Relaxed point defects in BeZn7TeSe7 (R3m)

Each is one defect in a periodic cell, named by the atoms that it adds and removes. Nearby atoms may have rearranged, and its site needn't be the most stable one. Unless it was free, the lattice is the bulk crystal's, which may come from another functional.

One Se vacancy (Be4Se27Te4Zn28, charge +2), loosely relaxed in r2SCAN:
63
Lattice="0 9.2529 6.5417 8.0133 -4.6265 6.5417 8.0133 4.6265 -6.5417" pbc="T T T"
Se 8.018 4.632 -4.208
Zn 8 2.332 -3.267
Zn 9.981 5.812 -3.278
Zn 6.029 5.754 -3.239
Te 4.046 2.29 -0.86
Se 8.034 2.199 -0.778
Te 12.027 2.402 -0.846
Se 5.915 5.842 -0.777
Se 10.067 5.872 -0.77
Te 7.983 9.27 -0.806
Zn 1.99 3.478 0.044
Zn 6.115 3.532 -0.003
Be 4.059 6.94 0.007
Be 8.04 13.835 0.007
Zn 9.909 3.542 0.063
Zn 7.957 6.866 0.053
Be 11.442 7.274 0.231
Zn 14.205 2.917 0.251
Se 8.083 -0.039 2.283
Se 4.006 6.934 2.334
Se 11.983 6.961 2.349
Se 12.039 0.011 2.429
Se 6.016 10.407 2.448
Se 3.974 0.004 2.451
Se 1.998 3.473 2.451
Se 5.99 3.498 2.451
Se 10.01 3.464 2.467
Se 14.018 3.483 2.517
Se 7.999 6.948 2.476
Se 10.002 10.418 2.477
Zn 6.046 1.137 2.608
Zn 8.029 4.628 3.14
Zn 10.054 1.158 3.228
Zn 3.964 4.645 3.264
Zn 11.975 4.637 3.276
Zn 2.038 8.095 3.303
Zn 5.988 8.099 3.275
Zn 9.988 8.113 3.309
Zn 13.992 8.13 3.276
Se 8.124 -2.502 5.725
Se 10.236 1.155 5.724
Se 11.998 4.509 5.749
Te 7.939 4.575 5.697
Se 14.116 8.175 5.748
Se 3.955 4.541 5.772
Se 1.905 8.149 5.764
Se 6.118 8.136 5.764
Se 9.924 8.15 5.761
Zn 10.068 5.817 6.535
Zn 4.005 9.131 6.539
Be 8.045 9.234 6.509
Zn 12.016 9.19 6.535
Zn 5.895 5.841 6.606
Zn 2.038 5.868 6.595
Zn 13.898 5.857 6.566
Zn 8.583 2.432 6.792
Se 6.013 5.792 9.009
Se 10.016 5.761 8.97
Se 7.999 2.312 9.058
Zn 8.039 -0.015 9.741
Zn 4.014 6.925 9.682
Zn 12.022 6.938 9.661
Zn 8.032 6.909 9.771

One Se vacancy (Be4Se27Te4Zn28, charge -2), relaxed in r2SCAN:
63
Lattice="0 9.2529 6.5417 8.0133 -4.6265 6.5417 8.0133 4.6265 -6.5417" pbc="T T T"
Se 8.003 4.632 -4.269
Zn 8.017 2.343 -3.279
Te 4.118 2.249 -0.885
Se 8.077 2.197 -0.8
Te 12.266 2.545 -0.808
Se 5.867 5.817 -0.826
Se 9.961 5.878 -0.835
Te 8.007 9.258 -0.793
Be 11.725 7.111 -0.077
Zn 2.031 3.454 -0.037
Zn 10.015 3.538 -0.024
Zn 7.911 6.814 0.04
Be 8.073 -0.034 0.051
Zn 6.148 3.5 0.116
Se 7.978 0.02 2.28
Se 3.997 6.944 2.273
Se 11.958 6.976 2.26
Se 12.041 0.014 2.379
Se 2.01 3.466 2.406
Se 10.007 3.472 2.421
Se 14.053 3.499 2.383
Se 6.022 10.403 2.414
Se 4.108 0.076 2.498
Se 5.994 3.345 2.499
Se 7.998 6.916 2.483
Se 10.029 10.433 2.483
Zn 4.018 -2.209 3.167
Zn 2.052 1.108 3.177
Zn 9.962 1.096 3.152
Zn 14.039 1.178 3.212
Zn 4.072 4.609 3.18
Zn 7.93 4.563 3.167
Zn 12.021 4.642 3.173
Zn 5.987 8.077 3.263
Zn 10.013 8.098 3.275
Se 8.123 -2.486 5.667
Se 10.224 1.149 5.666
Zn 5.493 1.461 5.653
Te 7.935 4.297 5.734
Se 12.003 4.508 5.684
Se 3.894 4.63 5.709
Se 6.143 8.1 5.742
Se 9.95 8.134 5.747
Se 1.901 8.206 5.714
Se 14.117 8.17 5.684
Zn 6.601 -0.705 6.468
Zn 7.922 1.575 6.467
Be 12.026 2.303 6.489
Zn 10.005 5.724 6.482
Zn 5.949 5.751 6.518
Zn 13.904 5.852 6.511
Zn 12.065 9.293 6.481
Zn 2.057 5.939 6.583
Zn 4.049 9.118 6.657
Se 8.003 2.273 8.924
Se 10.016 5.759 8.922
Se 6.002 5.791 8.963
Zn 12.016 6.943 9.64
Zn 8.034 -0.012 9.741
Zn 5.998 3.462 9.715
Zn 8.038 7.017 9.695
Zn 10.006 3.445 9.752
Be 8.023 4.628 13.03

One Se vacancy (Be4Se27Te4Zn28, charge -1, atomic moments summing to 0.5 μB), relaxed in r2SCAN:
63
Lattice="0 9.2529 6.5417 8.0133 -4.6265 6.5417 8.0133 4.6265 -6.5417" pbc="T T T"
Se 8.011 4.633 -4.268
Zn 8.013 2.34 -3.286
Te 4.093 2.263 -0.87
Se 8.052 2.198 -0.806
Te 12.156 2.46 -0.831
Se 5.886 5.814 -0.815
Se 10.021 5.863 -0.839
Te 8.008 9.257 -0.824
Be 8.059 -0.026 0.043
Zn 9.964 3.528 0.002
Zn 7.943 6.828 0.027
Be 11.707 7.12 -0.017
Zn 6.133 3.492 0.127
Se 7.971 0.024 2.27
Se 4.001 6.938 2.274
Se 11.989 6.958 2.255
Se 12.039 0.009 2.397
Se 2.014 3.464 2.406
Se 10.002 3.47 2.432
Se 14.044 3.494 2.394
Se 6.022 10.403 2.411
Se 4.135 0.082 2.526
Se 6.004 3.319 2.526
Se 8.001 6.927 2.462
Se 10.022 10.427 2.463
Zn 4.005 -2.216 3.132
Zn 9.953 1.089 3.139
Zn 7.929 4.58 3.132
Zn 2.062 1.105 3.158
Zn 14.044 1.154 3.226
Zn 4.081 4.602 3.158
Zn 12.006 4.631 3.188
Zn 5.987 8.083 3.256
Zn 10.015 8.097 3.252
Zn 5.662 1.358 5.549
Se 8.097 -2.453 5.668
Se 10.18 1.154 5.668
Te 7.955 4.435 5.711
Se 12.011 4.503 5.689
Se 3.94 4.582 5.703
Se 6.129 8.121 5.736
Se 9.948 8.136 5.725
Se 1.914 8.188 5.726
Se 14.125 8.166 5.689
Zn 10.021 -1.158 6.514
Zn 6.369 -0.952 6.5
Zn 8.015 1.9 6.499
Be 12.024 2.301 6.493
Zn 5.934 5.8 6.544
Zn 10.058 5.769 6.505
Zn 13.914 5.846 6.517
Zn 12.053 9.225 6.505
Zn 2.065 5.9 6.569
Zn 4.049 9.135 6.669
Se 8.003 2.284 8.935
Se 10.019 5.762 8.939
Se 6.003 5.797 8.973
Zn 8.044 -0.017 9.709
Zn 5.999 3.48 9.729
Zn 12.024 6.938 9.655
Zn 8.041 7.029 9.681
Zn 10.03 3.453 9.767
Be 8.026 4.63 13.035

One Te vacancy (Be4Se28Te3Zn28, charge +2), relaxed in r2SCAN:
63
Lattice="0 9.2529 6.5417 8.0133 -4.6265 6.5417 8.0133 4.6265 -6.5417" pbc="T T T"
Be 8.004 4.633 -6.527
Se 8.013 4.627 -4.21
Zn 8.016 2.331 -3.269
Zn 6.032 5.77 -3.263
Zn 10.004 5.773 -3.269
Se 8.013 2.192 -0.77
Te 4.01 2.311 -0.828
Te 12.022 2.313 -0.826
Se 5.898 5.847 -0.767
Se 10.123 5.846 -0.77
Te 8.02 9.253 -0.828
Be 8.007 0.015 0.033
Zn 6.095 3.517 0.025
Zn 9.937 3.517 0.026
Zn 8.015 6.843 0.025
Be 4.011 6.938 0.028
Be 12.005 6.939 0.035
Se 8.015 -0.004 2.329
Se 4 6.945 2.324
Se 12.023 6.941 2.33
Se 4.011 0.003 2.455
Se 12.021 0 2.452
Se 2.004 3.475 2.458
Se 5.994 3.462 2.5
Se 10.033 3.462 2.501
Se 14.023 3.468 2.452
Se 8.014 6.956 2.5
Se 6.006 10.406 2.458
Se 10.015 10.405 2.455
Zn 8.014 4.625 2.799
Zn 10.009 1.117 3.247
Zn 3.984 4.661 3.247
Zn 12.052 4.654 3.249
Zn 5.972 8.098 3.246
Zn 8.016 -2.273 3.287
Zn 6.031 1.116 3.253
Zn 2.043 8.075 3.294
Zn 10.062 8.099 3.255
Zn 13.991 8.074 3.286
Se 10.117 1.246 5.739
Se 5.905 1.253 5.743
Se 4.033 4.497 5.739
Se 11.992 4.498 5.74
Se 6.135 8.14 5.739
Se 9.882 8.139 5.745
Se 8.012 -2.421 5.755
Se 1.895 8.158 5.76
Se 14.119 8.152 5.755
Zn 6.097 -1.112 6.563
Zn 9.937 -1.12 6.57
Zn 2.084 5.841 6.568
Zn 13.953 5.835 6.57
Zn 3.996 9.155 6.567
Zn 12.027 9.156 6.563
Zn 8.015 1.866 6.67
Zn 5.621 6.009 6.676
Zn 10.402 6.006 6.671
Se 8.014 2.365 8.982
Se 6.048 5.762 8.988
Se 9.972 5.758 8.982
Zn 8.014 0.011 9.706
Zn 4.01 6.938 9.708
Zn 12.01 6.933 9.706

One Te vacancy (Be4Se28Te3Zn28, charge -2), loosely relaxed in r2SCAN:
63
Lattice="0 9.2529 6.5417 8.0133 -4.6265 6.5417 8.0133 4.6265 -6.5417" pbc="T T T"
Se 8.013 4.627 -4.222
Zn 8.03 2.32 -3.248
Zn 10.018 5.765 -3.247
Se 8.041 2.19 -0.754
Te 4.022 2.336 -0.839
Te 12.018 2.311 -0.842
Se 5.956 5.814 -0.776
Se 10.137 5.82 -0.753
Te 8.003 9.227 -0.841
Be 15.998 0.015 -0.019
Be 4.053 6.913 -0.013
Zn 6.141 3.508 0.122
Zn 8.046 6.806 0.122
Zn 9.936 3.516 0.177
Se 8.02 0.002 2.334
Se 4.027 6.928 2.34
Se 12.021 6.932 2.332
Se 12.005 0.015 2.417
Se 1.985 3.451 2.43
Se 14.002 3.475 2.417
Se 6.019 10.434 2.43
Se 4.025 0.006 2.47
Se 10.02 10.39 2.47
Se 6.091 3.51 2.565
Se 9.843 3.571 2.62
Se 8.019 6.849 2.565
Zn 6.036 1.186 3.319
Zn 10.022 1.231 3.261
Zn 14.029 1.153 3.256
Zn 4.018 4.586 3.268
Zn 11.958 4.585 3.263
Zn 2.01 8.091 3.274
Zn 6.05 8.105 3.267
Zn 10.004 8.058 3.317
Zn 7.572 4.882 4.298
Se 7.99 -2.419 5.706
Se 14.105 8.166 5.704
Se 10.165 1.224 5.753
Se 6.045 1.387 5.791
Se 3.948 4.49 5.75
Se 12.036 4.466 5.755
Se 9.833 7.954 5.79
Se 1.888 8.162 5.772
Se 6.098 8.216 5.75
Zn 6.196 5.678 6.098
Zn 8.452 2.976 6.409
Zn 9.67 5.11 6.417
Zn 9.916 -1.093 6.527
Zn 6.102 -0.988 6.507
Be 4.043 2.325 6.531
Zn 13.92 5.835 6.526
Zn 11.924 9.084 6.506
Be 8.019 9.217 6.533
Zn 2.079 5.816 6.57
Zn 4.014 9.171 6.569
Se 6.067 5.75 8.752
Se 8.04 2.358 8.884
Se 9.994 5.739 8.892
Zn 4.091 6.891 9.638
Zn 8.002 0.042 9.654
Zn 6.035 3.489 9.727
Zn 8.007 6.908 9.73
Zn 11.984 6.93 9.656

One Te vacancy (Be4Se28Te3Zn28, charge -1, atomic moments summing to 0.6 μB), relaxed in r2SCAN:
63
Lattice="0 9.2529 6.5417 8.0133 -4.6265 6.5417 8.0133 4.6265 -6.5417" pbc="T T T"
Se 8.016 4.625 -4.216
Zn 8.023 2.316 -3.256
Zn 6.022 5.776 -3.272
Zn 10.019 5.774 -3.256
Se 8.034 2.181 -0.755
Te 4.025 2.33 -0.837
Te 12.024 2.311 -0.831
Se 5.932 5.828 -0.762
Se 10.141 5.833 -0.755
Te 8.008 9.23 -0.838
Be 16.012 0.009 -0.007
Zn 6.145 3.517 0.124
Zn 8.039 6.8 0.124
Zn 9.926 3.523 0.153
Se 8.021 0.002 2.333
Se 4.017 6.934 2.334
Se 12.021 6.933 2.333
Se 12.002 0.017 2.434
Se 1.992 3.47 2.439
Se 14.001 3.477 2.434
Se 6.005 10.42 2.439
Se 4.028 0.009 2.465
Se 10.02 10.388 2.465
Se 6.109 3.528 2.596
Se 9.835 3.576 2.618
Se 8.013 6.826 2.596
Zn 6.039 1.183 3.302
Zn 10.016 1.227 3.262
Zn 4.019 4.606 3.261
Zn 11.96 4.593 3.261
Zn 2.011 8.092 3.269
Zn 6.034 8.097 3.261
Zn 10.008 8.059 3.304
Zn 7.805 4.746 4.18
Se 8.001 -2.42 5.715
Se 4.023 4.499 5.747
Se 6.129 8.145 5.748
Se 14.111 8.161 5.715
Se 10.115 1.271 5.757
Se 6.046 1.379 5.784
Se 11.972 4.485 5.757
Se 9.843 7.953 5.786
Se 1.898 8.158 5.761
Zn 6.25 5.643 6.181
Zn 8.236 2.877 6.358
Zn 9.643 5.309 6.359
Zn 9.919 -1.074 6.536
Zn 6.121 -1.012 6.529
Be 4.048 2.33 6.539
Be 12.025 2.311 6.531
Zn 13.905 5.828 6.537
Zn 11.952 9.084 6.529
Be 8.019 9.208 6.54
Zn 2.107 5.817 6.564
Zn 4.03 9.147 6.564
Se 6.069 5.75 8.776
Se 8.033 2.39 8.859
Se 9.961 5.729 8.859
Zn 8.001 0.058 9.648
Zn 4.076 6.9 9.647
Zn 11.965 6.923 9.648
Zn 6.024 3.488 9.75
Zn 8.005 6.918 9.75

One Zn vacancy (Be4Se28Te4Zn27, charge -2), loosely relaxed in r2SCAN:
63
Lattice="0 9.2529 6.5417 8.0133 -4.6265 6.5417 8.0133 4.6265 -6.5417" pbc="T T T"
Se 8.02 4.615 -4.215
Zn 6.035 5.77 -3.27
Zn 9.989 5.778 -3.267
Zn 8.009 9.254 -3.205
Se 8.019 2.187 -0.778
Te 4.006 2.313 -0.82
Te 12.008 2.315 -0.819
Se 5.908 5.841 -0.782
Se 10.09 5.88 -0.773
Te 7.697 9.435 -0.707
Zn 6.106 3.527 0.011
Zn 9.922 3.545 0.014
Zn 8 7.01 -0.028
Be 11.998 6.953 0.034
Zn 9.948 10.387 -0.028
Se 8.019 -0.004 2.333
Se 4.021 6.94 2.327
Se 6.036 10.396 2.331
Se 12.038 -0.014 2.448
Se 10.016 3.464 2.445
Se 8.021 6.946 2.449
Se 12.044 6.927 2.355
Se 10.014 10.4 2.448
Se 4.002 0.008 2.458
Se 1.983 3.482 2.488
Se 6 3.47 2.458
Se 14.03 3.465 2.455
Zn 4.107 11.508 3.146
Zn 8.02 4.638 3.167
Zn 6.026 8.183 3.247
Zn 7.946 11.511 3.249
Zn 6.022 1.149 3.271
Zn 10.038 1.139 3.255
Zn 3.997 4.653 3.275
Zn 2.027 8.081 3.27
Zn 10.044 8.081 3.278
Zn 12.025 4.601 3.357
Zn 14.05 8.107 3.358
Se 8.018 -2.396 5.749
Se 10.092 1.194 5.748
Te 8.006 4.636 5.724
Se 5.888 1.228 5.762
Se 3.959 4.515 5.769
Se 12.072 4.456 5.773
Se 9.947 8.137 5.773
Se 14.197 8.138 5.774
Se 1.903 8.156 5.759
Se 6.122 8.155 5.763
Be 11.982 2.351 6.504
Zn 10.199 5.759 6.533
Zn 12.132 9.108 6.534
Be 8.035 9.24 6.549
Be 15.975 9.269 6.503
Zn 6.091 -1.104 6.572
Zn 9.929 -1.105 6.589
Zn 8.01 2.217 6.572
Zn 5.897 5.828 6.555
Zn 4.006 9.14 6.552
Se 8.021 2.309 8.997
Se 6.015 5.787 8.986
Se 10.037 5.775 8.989
Zn 3.999 6.927 9.708
Zn 8.04 6.93 9.797

One Zn vacancy (Be4Se28Te4Zn27, charge -1, atomic moments summing to 0.7 μB), relaxed in r2SCAN:
63
Lattice="0 9.2529 6.5417 8.0133 -4.6265 6.5417 8.0133 4.6265 -6.5417" pbc="T T T"
Se 8.023 4.617 -4.212
Zn 6.035 5.766 -3.274
Zn 9.992 5.779 -3.267
Zn 8.004 9.239 -3.2
Se 8.024 2.188 -0.785
Te 4.016 2.312 -0.826
Te 12.019 2.314 -0.823
Se 5.911 5.845 -0.785
Se 10.089 5.887 -0.775
Te 7.649 9.487 -0.667
Zn 6.122 3.527 0.013
Zn 9.924 3.548 0.011
Zn 8.002 7.009 -0.041
Be 11.998 6.953 0.035
Zn 9.953 10.387 -0.023
Se 8.017 -0.004 2.329
Se 4.019 6.937 2.326
Se 12.031 -0.007 2.45
Se 10.017 3.463 2.442
Se 12.041 6.925 2.355
Se 8.026 6.957 2.436
Se 6.04 10.396 2.365
Se 10.015 10.397 2.448
Se 4.004 0.009 2.457
Se 1.981 3.483 2.493
Se 6 3.472 2.457
Se 14.028 3.464 2.459
Zn 8.022 4.634 3.153
Zn 6.021 8.155 3.245
Zn 6.027 1.149 3.27
Zn 10.026 1.139 3.257
Zn 12.022 4.603 3.347
Zn 3.998 4.652 3.276
Zn 2.034 8.084 3.271
Zn 10.05 8.082 3.283
Zn 14.043 8.099 3.335
Zn 7.969 11.527 3.25
Se 8.023 -2.407 5.75
Se 10.098 1.191 5.75
Te 8.006 4.633 5.722
Se 5.891 1.227 5.763
Se 3.949 4.512 5.768
Se 12.055 4.454 5.769
Se 9.941 8.137 5.773
Se 1.908 8.153 5.759
Se 6.124 8.15 5.754
Se 14.189 8.164 5.764
Be 11.985 2.345 6.51
Zn 10.192 5.767 6.537
Zn 12.11 9.106 6.542
Be 8.032 9.243 6.549
Be 15.994 9.266 6.517
Zn 6.108 -1.105 6.57
Zn 9.931 -1.109 6.592
Zn 8.015 2.199 6.573
Zn 5.889 5.823 6.551
Zn 4.016 9.13 6.554
Se 8.024 2.301 9.009
Se 6.02 5.784 8.986
Se 10.03 5.774 8.988
Zn 4.007 6.925 9.697
Zn 12.099 6.892 9.677
Zn 8.039 6.938 9.799

One interstitial Se atom (Be4Se29Te4Zn28, charge -2), relaxed in r2SCAN:
65
Lattice="0 9.2529 6.5417 8.0133 -4.6265 6.5417 8.0133 4.6265 -6.5417" pbc="T T T"
Se 8.083 4.673 -4.203
Zn 8.038 2.37 -3.244
Zn 10.007 5.786 -3.18
Te 12.009 2.232 -0.789
Te 4.004 2.307 -0.774
Se 7.976 2.338 -0.759
Se 5.95 5.662 -0.812
Te 7.932 9.302 -0.772
Se 10.101 5.885 -0.72
Be 7.718 0.206 -0.059
Be 0.295 0.167 -0.031
Be 3.983 6.531 -0.02
Zn 7.933 6.845 0.025
Zn 6.086 3.477 0.125
Zn 9.974 3.543 0.061
Be 12.006 6.962 0.077
Se 7.949 0.046 2.327
Se 12.002 6.968 2.341
Se 11.972 -0.001 2.441
Se 3.995 6.835 2.35
Se 7.98 6.935 2.446
Se 4.004 0.028 2.526
Se 2.009 3.471 2.543
Se 6.006 3.455 2.548
Se 10.033 3.483 2.492
Se 14.015 3.46 2.469
Se 6.047 10.448 2.483
Se 10.017 10.435 2.462
Zn 8.042 -2.273 3.221
Zn 14.034 1.116 3.22
Zn 8.031 4.632 3.211
Zn 5.964 8.089 3.222
Zn 9.976 1.145 3.274
Zn 2.032 8.042 3.296
Zn 6.026 1.141 3.364
Zn 4.014 4.621 3.374
Zn 9.966 8.13 3.385
Zn 14.04 8.125 3.417
Zn 12.029 4.632 3.474
Se 8.105 -2.313 5.734
Se 12.002 6.876 5.676
Se 5.956 8.188 5.73
Se 9.334 8.384 5.726
Se 10.02 1.105 5.766
Se 5.874 1.194 5.823
Se 12.175 3.847 5.8
Se 4.044 4.513 5.827
Te 8.115 4.663 5.768
Se 2.012 8.127 5.773
Se 14.563 8.561 5.775
Zn 11.56 9.038 6.542
Zn 6.106 -1.162 6.587
Zn 7.982 2.232 6.585
Zn 10.464 5.362 6.639
Zn 2.081 5.801 6.58
Zn 5.991 5.881 6.578
Zn 14.091 6.289 6.607
Zn 3.979 9.159 6.637
Zn 9.946 -1.108 6.653
Se 8.002 2.315 9.019
Se 10.041 5.726 9.028
Se 6.023 5.81 8.999
Zn 4.014 6.947 9.739
Zn 12.03 6.943 9.729
Zn 7.995 0.002 9.754

One interstitial Se atom (Be4Se29Te4Zn28, charge -1, atomic moments summing to 0.7 μB), relaxed in r2SCAN:
65
Lattice="0 9.2529 6.5417 8.0133 -4.6265 6.5417 8.0133 4.6265 -6.5417" pbc="T T T"
Se 8.075 4.671 -4.18
Zn 6.029 5.764 -3.276
Zn 8.054 2.368 -3.224
Zn 10.03 5.798 -3.196
Te 12.029 2.22 -0.792
Te 4.018 2.303 -0.765
Se 7.953 2.286 -0.763
Se 5.97 5.764 -0.774
Te 7.951 9.246 -0.794
Se 10.134 5.847 -0.733
Be 7.832 0.144 0.012
Be 0.206 0.171 0.036
Zn 9.943 3.489 -0.016
Be 4.056 6.67 0.032
Zn 1.916 3.458 0.104
Zn 6.084 3.523 0.103
Zn 8.022 6.818 0.069
Be 12.01 6.969 0.062
Zn 6.22 10.822 0.206
Se 12.015 6.957 2.346
Se 7.96 0.034 2.355
Se 12.027 -0.003 2.435
Se 9.978 3.444 2.382
Se 4.029 6.912 2.353
Se 4.012 0.02 2.515
Se 2.016 3.478 2.531
Se 5.995 3.476 2.527
Se 14.038 3.464 2.462
Se 8.02 6.942 2.486
Se 10.017 10.433 2.467
Se 6.057 10.435 2.572
Zn 8.037 4.618 3.193
Zn 7.994 -2.268 3.294
Zn 10.004 1.138 3.261
Zn 6.017 1.164 3.347
Zn 12.013 4.582 3.258
Zn 4.013 4.652 3.344
Zn 2.041 8.09 3.276
Zn 6.014 8.078 3.294
Zn 10.008 8.124 3.348
Zn 14.047 8.104 3.334
Se 11.541 3.796 5.511
Se 8.036 -2.34 5.78
Se 10.063 1.051 5.769
Se 5.895 1.232 5.816
Se 3.975 4.519 5.807
Te 8.011 4.644 5.751
Se 12.11 6.439 5.796
Se 1.977 8.167 5.774
Se 6.045 8.154 5.779
Se 9.589 8.415 5.775
Se 14.483 8.452 5.768
Zn 12.029 8.928 6.505
Zn 6.065 -1.107 6.579
Zn 8.052 2.199 6.577
Zn 2.052 5.838 6.58
Zn 5.912 5.825 6.577
Zn 4.021 9.146 6.626
Zn 9.915 6.097 6.674
Se 8.033 2.326 9.013
Se 6.013 5.793 9.007
Se 9.991 5.803 9.075
Zn 8.01 0.017 9.731
Zn 4.018 6.949 9.748
Zn 12.025 6.96 9.749

One interstitial Te atom (Be4Se28Te5Zn28, charge -2), loosely relaxed in r2SCAN:
65
Lattice="0 9.2529 6.5417 8.0133 -4.6265 6.5417 8.0133 4.6265 -6.5417" pbc="T T T"
Se 7.996 4.736 -4.168
Zn 8.044 2.467 -3.271
Zn 9.963 5.74 -3.218
Te 12.023 2.136 -0.793
Se 7.982 2.216 -0.789
Te 4.008 2.252 -0.751
Te 7.99 9.155 -0.797
Se 10.137 5.796 -0.743
Se 6.026 5.497 -0.508
Be 7.738 0.117 0.011
Zn 9.949 3.434 0.004
Be 4.021 6.558 0.033
Be 11.989 6.974 -0.009
Be 0.271 0.131 0.102
Zn 1.938 3.487 0.115
Zn 8.02 6.729 0.112
Zn 6.13 3.281 0.222
Zn 6.292 10.775 0.191
Se 14.085 3.561 2.241
Se 11.986 7.054 2.24
Se 3.992 6.933 2.339
Se 7.923 0.03 2.372
Se 9.981 3.457 2.412
Se 3.993 -0.011 2.538
Se 12.023 0.038 2.491
Se 2.026 3.457 2.535
Se 8.017 6.938 2.535
Se 9.982 10.422 2.461
Se 5.988 3.418 2.612
Se 6.067 10.44 2.576
Zn 12.013 4.719 3.113
Zn 12.049 -2.265 3.22
Zn 8.023 4.61 3.196
Zn 7.994 -2.272 3.307
Zn 9.983 1.132 3.273
Zn 3.999 4.663 3.31
Zn 2.027 8.101 3.31
Zn 5.991 8.085 3.286
Zn 5.988 1.118 3.39
Zn 9.977 8.142 3.426
Zn 14.038 8.096 3.393
Zn 13.511 1.608 3.686
Se 12.478 3.361 5.08
Te 12.023 6.383 5.706
Se 8.114 -2.38 5.758
Se 10.034 1.085 5.796
Se 5.875 1.198 5.815
Se 4.007 4.516 5.768
Te 8.057 4.566 5.76
Se 1.992 8.109 5.79
Se 5.989 8.115 5.782
Se 9.488 8.435 5.844
Se 14.58 8.429 5.81
Zn 6.11 -1.183 6.427
Zn 7.999 2.139 6.636
Zn 2.058 5.771 6.57
Zn 5.948 5.786 6.582
Zn 12.116 8.856 6.558
Zn 9.76 6.173 6.737
Zn 3.985 9.106 6.656
Se 6.015 5.779 9.014
Se 8.025 2.326 9.054
Se 9.996 5.818 9.11
Zn 8.005 -0.01 9.717
Zn 3.989 6.908 9.742

One interstitial Te atom (Be4Se28Te5Zn28, charge -1, atomic moments summing to 0.6 μB), loosely relaxed in r2SCAN:
65
Lattice="0 9.2529 6.5417 8.0133 -4.6265 6.5417 8.0133 4.6265 -6.5417" pbc="T T T"
Se 7.965 4.726 -4.13
Zn 8.021 2.419 -3.224
Zn 9.978 5.774 -3.21
Se 8.043 2.193 -0.756
Te 12.015 2.25 -0.807
Te 7.972 9.19 -0.774
Te 3.998 2.247 -0.743
Se 10.124 5.85 -0.745
Se 6.042 5.459 -0.588
Zn 9.955 3.517 0.038
Be 7.883 0.104 0.056
Be 0.097 0.153 0.088
Zn 1.913 3.456 0.123
Be 4.02 6.51 0.086
Zn 7.989 6.748 0.102
Zn 6.148 3.243 0.209
Zn 6.219 10.776 0.199
Se 12.001 7.072 2.207
Se 14.085 3.537 2.281
Se 7.973 0.04 2.386
Se 3.999 6.936 2.359
Se 3.983 0.015 2.509
Se 12.021 0.037 2.493
Se 2.005 3.473 2.541
Se 9.993 3.479 2.454
Se 8.017 6.956 2.529
Se 9.976 10.442 2.478
Se 5.998 3.446 2.595
Se 6.038 10.449 2.574
Zn 12.03 4.699 3.09
Zn 12.033 -2.256 3.242
Zn 8.023 4.636 3.215
Zn 7.989 -2.263 3.306
Zn 10.016 1.162 3.331
Zn 3.996 4.664 3.309
Zn 2.014 8.093 3.328
Zn 6 8.092 3.304
Zn 10.013 8.137 3.346
Zn 14.008 8.126 3.319
Zn 5.996 1.137 3.351
Zn 13.905 1.339 3.475
Se 12.583 3.265 5.139
Te 11.986 5.962 5.581
Se 8.061 -2.382 5.765
Se 10.029 1.074 5.831
Se 5.873 1.243 5.787
Se 3.985 4.562 5.76
Te 8.021 4.578 5.776
Se 1.896 8.142 5.812
Se 6.06 8.142 5.798
Se 9.668 8.364 5.836
Se 14.346 8.414 5.809
Zn 6.108 -1.107 6.451
Be 3.98 2.401 6.509
Zn 7.996 2.155 6.641
Zn 2.036 5.802 6.585
Zn 5.926 5.813 6.586
Zn 12.009 9.014 6.571
Zn 3.977 9.085 6.62
Zn 9.786 6.091 6.771
Se 6.002 5.814 9.017
Se 8.009 2.341 9.064
Se 9.996 5.815 9.132
Zn 7.997 0.014 9.742
Zn 3.98 6.949 9.732

One interstitial Zn atom (Be4Se28Te4Zn29, charge +2), relaxed in r2SCAN:
65
Lattice="0 9.2529 6.5417 8.0133 -4.6265 6.5417 8.0133 4.6265 -6.5417" pbc="T T T"
Se 7.993 4.619 -4.204
Zn 8.016 2.329 -3.259
Zn 6.022 5.769 -3.252
Zn 9.905 5.715 -3.157
Te 4.021 2.305 -0.95
Se 8.027 2.185 -0.78
Te 12.033 2.322 -0.839
Se 5.892 5.857 -0.774
Te 8.028 9.247 -0.835
Se 10.114 5.842 -0.734
Be 8.023 -0.004 0.011
Be 16.007 -0.001 0.014
Zn 9.941 3.508 0.013
Zn 6.164 3.555 -0.047
Zn 8 6.837 0.018
Be 12.013 6.945 0.045
Zn 3.992 2.308 1.644
Se 8.033 -0.01 2.336
Se 12.019 6.941 2.349
Se 4.004 6.963 2.338
Se 12.022 0.023 2.443
Se 10.041 3.443 2.438
Se 13.999 3.446 2.445
Se 8.006 6.966 2.442
Se 6.04 10.393 2.443
Se 9.985 10.398 2.441
Se 4.008 0.005 2.48
Se 1.996 3.474 2.488
Se 5.999 3.463 2.476
Zn 8.169 4.707 3.187
Zn 15.878 4.71 3.19
Zn 12.024 11.375 3.187
Zn 8.027 -2.298 3.284
Zn 10.013 1.139 3.282
Zn 12.022 4.641 3.278
Zn 2.022 8.093 3.291
Zn 6 8.087 3.282
Zn 10.033 8.083 3.282
Zn 14.015 8.086 3.278
Zn 6.129 1.088 3.389
Zn 4.01 4.758 3.382
Te 8.011 4.611 5.704
Se 8.011 -2.439 5.764
Se 5.904 1.219 5.81
Se 10.126 1.224 5.763
Se 4.005 4.516 5.806
Se 12.019 4.511 5.76
Se 6.129 8.15 5.762
Se 1.882 8.165 5.768
Se 9.909 8.159 5.763
Se 14.126 8.156 5.76
Zn 9.884 -1.078 6.499
Zn 10.102 5.831 6.541
Zn 13.947 5.828 6.542
Zn 4.013 9.076 6.497
Zn 12.022 9.155 6.542
Zn 6.111 -1.112 6.562
Zn 8.027 2.205 6.564
Be 12.012 2.333 6.555
Zn 2.088 5.849 6.559
Zn 5.94 5.832 6.555
Se 8.024 2.343 8.988
Se 6.048 5.775 8.98
Se 9.993 5.767 8.983
Zn 12.025 6.932 9.445
